Relaxed surfaces of LaYScAlO6 (P42)

Miller indices refer to the conventional cell with roughly a = 7.8 Å, c = 7.8 Å. A slab's termination, or an adsorbate's site, needn't be the most stable one. Unless it was free, the lattice is the bulk crystal's, which may come from another functional.

A (110) slab (8 Al, 8 La, 48 O, 8 Sc and 8 Y atoms), relaxed in r2SCAN with the first 32 atoms held:
80
Lattice="7.8153 0 0 0 10.9554 0 0 0 26.2994" pbc="T T F"
Al 0.037 0.038 11.747
O 1.888 4.976 11.743
O 5.956 5.977 11.739
Sc 3.955 10.879 11.746
O 1.888 0.502 11.764
Y 2.47 2.739 11.754
Y 5.925 2.739 11.754
Al 0.037 5.439 11.761
Sc 3.955 5.555 11.762
Y 2.018 8.217 11.754
Y 6.378 8.217 11.754
O 5.956 10.456 11.768
O 0.404 9.377 12.81
O 4.311 1.682 12.914
O 7.358 3.987 12.87
O 3.45 7.1 13.002
O 7.521 1.044 13.315
O 0.251 6.566 13.298
O 4.159 4.283 13.404
O 3.613 9.778 13.449
O 2.049 2.724 13.993
O 5.795 8.227 13.991
Sc 0.048 2.747 14.416
La 1.786 0 14.493
La 5.694 0 14.493
Al 3.944 2.746 14.531
La 2.134 5.478 14.493
La 6.042 5.478 14.493
Al 3.944 8.209 14.454
Sc 0.048 8.209 14.569
O 5.795 2.729 14.994
O 2.049 8.231 14.992
O 0.164 0.795 8.047
O 7.747 6.261 8.022
O 3.82 4.406 8.126
O 4.094 9.876 8.138
O 5.791 2.685 8.705
O 2.093 8.185 8.679
La 1.918 5.385 9.014
La 5.784 5.444 8.989
Sc 0.125 8.006 8.954
La 2.104 10.882 8.993
La 5.971 10.909 9.011
Sc 7.797 2.531 9.059
Al 4.014 2.897 9.123
Al 3.908 8.362 9.163
O 2.095 2.732 9.323
O 5.813 8.161 9.33
O 4.086 1.201 10.036
O 3.717 6.65 9.99
O 7.557 4.348 10.184
O 0.228 9.783 10.197
O 7.394 1.487 10.691
O 4.257 3.781 10.713
O 0.379 7.04 10.733
O 3.539 9.284 10.66
O 3.659 1.181 15.504
O 0.249 4.43 15.547
O 4.185 6.671 15.525
O 7.594 9.938 15.551
O 3.431 3.962 15.995
O 4.389 9.432 16.039
O 7.434 7.001 16.247
O 0.354 1.549 16.27
Al 0.022 5.287 17.127
Al 0.045 10.753 17.149
Y 1.988 2.805 17.195
O 5.917 5.087 17.227
Y 5.879 8.327 17.227
Sc 3.951 0.272 17.27
Y 6.11 2.717 17.264
Sc 3.94 5.714 17.256
O 1.79 5.902 17.306
Y 1.92 8.233 17.294
O 1.955 10.643 17.25
O 6.082 0.347 17.369
O 3.936 2.093 18.077
O 0.193 3.725 18.085
O 3.988 7.532 18.127
O 7.762 9.164 18.067

A (101) slab (8 Al, 8 La, 48 O, 8 Sc and 8 Y atoms), relaxed in r2SCAN with the first 32 atoms held:
80
Lattice="7.7466 0 0 0 11.004 0 0 0 26.3032" pbc="T T F"
O 7.652 7.011 11.279
O 3.966 0.949 11.612
La 0 9.594 11.628
Sc 1.997 1.46 11.814
Al 5.778 1.471 11.787
O 7.673 2.007 11.768
Y 0 4.257 11.791
Sc 1.888 6.954 11.822
Al 5.832 6.966 11.795
Y 3.873 9.759 11.791
La 3.873 4.34 11.873
O 3.949 6.914 12.152
O 6.075 5.34 12.733
O 6.176 10.959 12.847
O 1.672 5.209 12.865
O 1.571 10.826 12.981
O 5.462 2.546 13.332
O 6.172 8.059 13.322
O 2.279 2.66 13.446
O 1.573 8.176 13.432
O 3.78 9.599 13.987
La 0 1.365 14.379
O 3.798 4.641 14.445
O 0.095 3.769 14.55
Al 1.915 4.284 14.5
Sc 5.859 4.312 14.488
Al 1.969 9.779 14.507
Sc 5.75 9.806 14.496
La 3.873 7.115 14.624
Y 3.873 1.851 14.86
Y 0 7.353 14.86
O 0.073 9.765 15.043
O 5.901 2.332 8.113
O 5.695 7.75 8.118
O 1.843 2.534 8.213
O 2.117 7.963 8.224
O 3.733 4.527 8.563
La 0.071 6.963 8.859
O 3.749 10.118 8.921
La 3.81 1.488 9.014
Sc 5.699 4.093 9.028
Y 3.857 6.811 8.984
Sc 5.751 9.543 9.039
O 0.093 9.324 9.143
Y 7.737 1.749 9.231
Al 2.013 4.075 9.17
Al 1.992 9.524 9.186
O 0.074 4.2 9.387
O 1.609 0.253 10.04
O 2.101 5.744 10.094
O 6.169 0.324 10.192
O 5.494 5.824 10.242
O 5.476 3 10.69
O 2.267 3.118 10.682
O 5.486 8.601 10.796
O 2.246 8.714 10.791
O 2.298 0.326 15.598
O 5.491 0.454 15.625
O 1.555 5.818 15.606
O 6.178 5.947 15.62
O 2.305 3.149 16.136
O 2.218 8.55 16.07
O 5.487 3.064 16.268
O 5.585 8.494 16.25
O 7.628 1.716 17.106
La 7.744 4.224 17.12
Al 5.786 1.359 17.174
O 3.974 6.66 17.209
Al 5.837 6.788 17.179
Sc 1.937 1.369 17.305
Sc 1.936 6.801 17.325
Y 7.682 9.713 17.317
Y 3.931 4.336 17.41
O 7.637 7.419 17.42
La 3.889 9.954 17.353
O 3.967 1.517 17.649
O 5.912 5.237 18.143
O 5.981 10.787 18.117
O 1.953 5.026 18.237
O 1.749 10.572 18.201

A (001) slab (8 Al, 8 La, 48 O, 8 Sc and 8 Y atoms), relaxed in r2SCAN with the first 36 atoms held:
80
Lattice="7.7466 0 0 0 7.7466 0 0 0 31.2705" pbc="T T F"
Sc 1.997 1.888 12.233
Al 5.778 1.915 12.222
Al 1.969 5.832 12.222
Sc 5.75 5.859 12.233
O 5.488 3.798 12.436
O 2.259 3.949 12.436
O 7.673 2.306 12.589
O 0.073 5.441 12.589
La 0 0 13.971
O 5.462 1.575 14.073
O 2.284 6.172 14.073
O 2.279 1.573 14.234
Y 0 3.873 14.203
O 5.467 6.173 14.234
La 3.873 3.873 14.319
Y 3.873 0 14.655
O 1.672 3.78 15.635
O 6.075 3.966 15.635
O 0.095 1.571 15.798
O 7.652 6.176 15.798
Al 1.915 1.969 16.129
Sc 5.859 1.997 16.14
Sc 1.888 5.75 16.14
Al 5.832 5.778 16.129
O 3.798 2.259 16.344
O 3.949 5.488 16.344
O 2.306 0.073 16.496
O 5.441 7.673 16.496
La 0 0 17.879
O 1.575 2.284 17.98
O 6.172 5.462 17.98
Y 3.873 0 18.11
O 6.173 2.279 18.141
O 1.573 5.467 18.141
La 3.873 3.873 18.227
Y 0 3.873 18.563
O 0.268 1.879 8.051
O 7.7 6.024 8.125
Sc 5.988 2.122 8.234
O 5.847 4.014 8.16
Sc 1.89 5.919 8.4
O 3.649 2.181 8.533
Al 5.892 5.77 8.476
Al 1.927 1.783 8.623
O 5.688 7.693 8.642
O 3.934 5.733 8.673
O 2.118 0.044 8.937
La 7.66 0.008 10.054
Y 4.039 7.727 10.092
O 6.155 2.222 10.309
O 1.596 2.415 10.26
La 3.942 3.876 10.268
O 1.601 5.379 10.294
O 6.172 5.563 10.287
Y 7.699 3.885 10.688
O 3.968 1.631 11.745
O 3.774 6.13 11.748
O 6.209 0.101 12.005
O 1.464 7.644 12.009
O 3.98 1.512 19.723
O 3.78 6.242 19.716
O 6.189 0.081 19.85
O 1.495 7.665 19.799
Al 5.824 1.926 20.004
Al 1.928 5.817 20.035
Sc 5.773 5.803 20.007
Sc 1.931 1.948 20.06
O 5.479 3.785 20.173
O 2.325 3.975 20.261
O 7.676 2.349 20.424
O 0.064 5.406 20.447
Y 3.985 0.068 21.613
La 0.049 7.612 21.763
O 2.26 6.249 21.914
O 2.354 1.542 22.04
O 5.679 1.684 21.976
Y 6.799 3.771 22.031
O 5.717 6.108 22.092
La 2.662 3.972 22.586
O 0.695 3.904 23.326

A (210) slab (12 Al, 12 La, 72 O, 12 Sc and 12 Y atoms), relaxed in r2SCAN with the first 50 atoms held:
120
Lattice="7.8153 0 0 0 17.3219 0 0 0 27.5891" pbc="T T F"
O 3.613 4.251 11.704
O 5.795 5.894 11.68
O 0.404 12.892 11.711
Y 2.47 0 12.074
Y 5.925 0 12.074
La 2.134 8.661 12.074
La 6.042 8.661 12.074
O 0.404 4.43 12.437
O 3.613 13.071 12.444
O 5.795 11.428 12.467
O 1.888 2.125 12.771
O 4.311 15.953 12.84
Al 0.037 2.56 12.935
O 0.251 7.251 12.863
Al 3.944 11.265 12.901
Sc 3.955 2.669 12.972
O 3.45 6.651 12.975
Sc 0.048 11.227 13.01
O 7.521 15.22 13.019
O 5.956 3.076 13.084
O 2.049 11.115 13.418
O 7.358 0.831 13.528
O 4.159 9.45 13.484
Y 2.018 5.197 13.806
Y 6.378 5.197 13.806
La 1.786 13.858 13.806
La 5.694 13.858 13.806
O 4.159 0.943 14.128
O 7.358 9.562 14.084
O 2.049 16.6 14.194
O 5.956 7.317 14.528
O 3.45 3.743 14.637
Sc 3.955 7.725 14.64
O 7.521 12.495 14.593
Sc 0.048 16.488 14.602
O 0.251 3.142 14.749
Al 0.037 7.833 14.677
Al 3.944 16.451 14.711
O 1.888 8.268 14.841
O 4.311 11.762 14.772
O 5.795 16.287 15.145
O 0.404 5.963 15.175
O 3.613 14.644 15.168
La 2.134 1.732 15.538
La 6.042 1.732 15.538
Y 2.47 10.393 15.538
Y 5.925 10.393 15.538
O 5.795 4.499 15.931
O 3.613 6.142 15.908
O 0.404 14.823 15.901
O 0.13 16.718 7.965
La 1.932 15.533 8.831
La 6.134 15.628 8.752
O 0.116 11.385 9.046
O 5.786 0.857 9.145
O 3.824 2.751 9.21
O 1.973 9.621 9.321
O 3.292 13.541 9.433
O 0.153 14.237 9.401
Sc 7.8 0.774 9.489
Al 4.002 1.008 9.626
O 7.646 4.569 9.616
Sc 3.948 9.413 9.589
Al 0.108 9.627 9.592
O 5.877 9.955 9.66
O 2.081 0.712 9.766
O 4.075 16.357 9.825
O 7.623 7.941 10.09
Y 1.879 11.945 10.185
La 1.848 3.539 10.336
La 5.785 3.533 10.389
Y 6.351 12.042 10.374
O 7.396 16.492 10.647
O 2.148 6.03 10.711
O 4.107 7.837 10.717
Sc 0.11 6.163 10.882
O 5.911 14.257 10.99
O 7.538 2.035 11.095
O 3.546 10.674 11.131
Sc 3.892 14.549 11.116
Al 0.019 14.703 11.237
O 0.262 10.165 11.346
O 1.87 15.235 11.334
O 4.259 1.272 11.415
Al 3.883 6.095 11.372
O 0.243 0.468 16.155
O 4.271 8.975 16.194
Al 3.927 4.384 16.324
Al 0.062 12.927 16.262
O 1.905 12.813 16.357
Sc 0.05 4.349 16.494
O 3.467 17.119 16.489
O 7.603 8.258 16.554
O 6.125 13.419 16.599
Sc 4.054 13.013 16.743
O 2.046 4.13 16.829
O 7.604 11.199 16.819
O 4.195 2.52 17.008
Y 2.133 15.439 17.149
La 1.957 7.084 17.28
Y 6.162 15.523 17.268
La 5.659 6.942 17.396
O 4.091 11.17 17.441
O 7.486 2.57 17.705
O 2.017 9.462 17.755
Al 0.126 0.677 17.934
O 4.053 14.701 17.942
O 5.993 0.443 17.987
Al 4.042 9.463 17.975
Sc 7.796 9.703 17.953
Sc 4.049 0.837 18.202
O 4.149 4.834 18.195
O 7.315 5.334 18.243
O 1.9 1.279 18.305
O 0.351 16.239 18.312
O 5.882 9.276 18.363
O 3.756 7.74 18.515
Y 5.779 3.548 18.674
Y 2.478 3.334 18.781
O 4.207 2.347 19.638
